Relaxed structures from a DFT study of interstitial H in amorphous InGaZnO4 (cooled at 3 K/ps)

They can include metastable forms and reference structures, such as a clean host or a free molecule. Learned potentials proposed many of the starting structures, and made any amorphous part.

A periodic cell (Ga24HIn24O96Zn24, charge -1), relaxed in HSE06:
169
Lattice="12.7998 0 0 0 12.7998 0 0 0 12.7998" pbc="T T T"
In 1.525 2.454 0.099
O 6.875 11.37 0.066
H 8.818 0.393 0.192
O 1.65 11.792 0.233
O 4.121 6.428 0.341
O 6.412 8.726 0.387
O 9.609 10.383 0.543
In 3.497 12.712 0.453
In 10.064 6.185 0.658
O 11.538 12.254 0.683
O 4.606 3.528 0.912
O 1.84 4.643 0.874
O 11.268 7.726 0.957
Ga 3.471 8.069 0.974
O 12.545 1.958 1.141
O 1.648 8.051 1.076
O 9.031 4.456 1.205
O 11.722 4.826 1.264
O 4.491 10.899 1.286
O 5.264 0.642 1.395
Ga 3.644 5.007 1.388
Ga 0.312 11.546 1.432
O 12.589 9.802 1.458
Zn 9.481 12.302 1.587
O 2.465 1.45 1.677
O 6.531 6.163 1.814
Ga 6.162 11.811 1.788
In 10.768 3.058 1.863
Ga 5.292 2.308 2.114
Ga 0.499 5.068 2.185
Ga 7.571 4.769 2.297
In 10.48 9.217 2.282
O 7.035 2.965 2.44
Zn 6.732 8.444 2.419
O 10.053 1.184 2.452
O 4.306 8.24 2.618
O 7.634 12.712 2.624
O 8.701 8.174 2.657
Ga 0.72 8.584 2.653
In 0.95 1.432 3.099
O 0.484 6.644 3.096
O 6.343 10.43 3.11
O 3.471 5.208 3.183
O 10.013 11.107 3.167
O 0.336 12.135 3.171
O 0.679 3.685 3.399
In 4.107 10.18 3.419
In 8.441 1.73 3.69
O 4.641 2.571 3.789
O 11.932 8.771 3.786
O 1.925 9.432 3.82
O 3.138 11.931 3.821
O 10.085 3.292 4.02
O 7.812 5.067 4.091
In 4.581 6.683 4.142
In 8.084 11.265 4.061
Zn 2.643 3.671 4.193
In 11.157 12.536 4.213
Zn 8.413 7.105 4.277
Zn 3.952 0.784 4.351
O 10.344 6.329 4.405
Ga 11.966 7.044 4.404
O 6.38 7.726 4.427
Zn 6.185 3.768 4.459
O 12.268 1.39 4.589
O 2.276 1.765 4.761
Zn 11.989 3.207 4.801
In 1.459 11.353 5.024
O 9.12 0.126 5.057
O 7.219 2.372 5.28
In 9.493 4.727 5.427
O 5.315 5.155 5.474
Zn 1.774 8.344 5.478
O 8.13 9.844 5.483
O 5.403 0.047 5.642
O 4.595 10.087 5.601
O 0.343 7.034 5.836
O 3.334 7.271 5.775
O 12.176 11.6 5.849
O 2.166 4.227 6.077
In 6.272 9.008 6.064
O 11.966 4.495 6.191
O 8.441 6.463 6.339
Ga 5.939 1.624 6.417
Ga 0.802 5.372 6.441
O 1.328 9.871 6.579
Ga 4.381 11.63 6.613
O 2.695 12.374 6.621
Zn 4.053 4.299 6.654
Zn 6.613 5.916 6.707
Zn 8.624 0.534 6.849
In 2.318 1.661 6.855
O 4.345 2.422 6.883
Zn 12.157 9.877 7.028
Ga 8.91 10.011 7.135
O 10.383 9.01 7.327
Zn 12.041 12.743 7.436
O 9.517 4.042 7.487
Ga 3.817 7.268 7.522
O 5.639 7.537 7.484
Zn 9.691 7.212 7.609
O 0.472 1.333 7.777
O 7.152 1.41 7.764
O 7.367 9.355 7.945
O 8.515 11.629 7.858
O 10.192 0.98 8.053
Zn 11.522 4.737 8.098
O 3.815 5.508 8.178
O 0.692 5.535 8.329
O 4.988 11.166 8.341
O 6.406 4.883 8.367
Zn 1.838 9.86 8.502
Ga 9.884 2.644 8.666
O 11.479 11.288 8.694
Zn 8.221 4.853 8.817
O 3.066 8.283 8.841
O 0.076 8.978 8.812
O 10.927 6.377 8.875
O 2.358 2.764 9.024
Zn 2.215 4.738 9.099
Zn 6.841 11.047 9.098
O 8.44 6.808 9.311
In 6.705 7.978 9.337
Zn 12.759 7.131 9.38
O 4.659 0.807 9.472
O 11.451 3.259 9.464
In 9.703 12.19 9.486
Ga 5.053 5.125 9.615
In 6.655 1.728 9.698
In 0.427 2.146 9.658
O 2.224 11.396 9.662
O 8.503 3.072 9.839
Ga 11.505 9.717 9.832
Ga 4.001 11.877 9.764
Ga 3.658 2.145 10.167
O 5.107 3.332 10.236
O 7.62 12.611 10.253
O 5.439 6.786 10.504
Ga 9.877 6.851 10.534
O 6.613 9.661 10.649
O 9.748 10.281 10.604
O 3.197 5.334 10.676
In 3.298 7.47 10.757
O 11.289 8.036 10.831
O 1.135 7.158 11.171
Zn 1.073 11.796 11.168
O 10.493 0.011 11.266
O 0.311 0.931 11.316
O 0.662 3.704 11.323
Zn 11.571 3.974 11.444
O 12.408 10.378 11.427
O 10.141 5.241 11.497
O 4.469 11.653 11.517
O 3.104 1.63 11.806
Zn 1.579 5.376 11.849
O 6.987 1.919 11.863
In 8.622 3.554 11.943
O 6.952 4.773 11.904
Ga 7.538 0.124 12.092
Zn 5.629 3.384 12.149
O 8.653 7.371 12.063
O 3.812 8.912 12.143
In 8.192 9.448 12.122
Ga 10.783 11.139 12.094
Ga 5.26 10.156 12.339
Ga 11.583 1.047 12.45
O 10.461 2.602 12.433
In 12.779 8.445 12.477
In 6.384 6.658 12.592
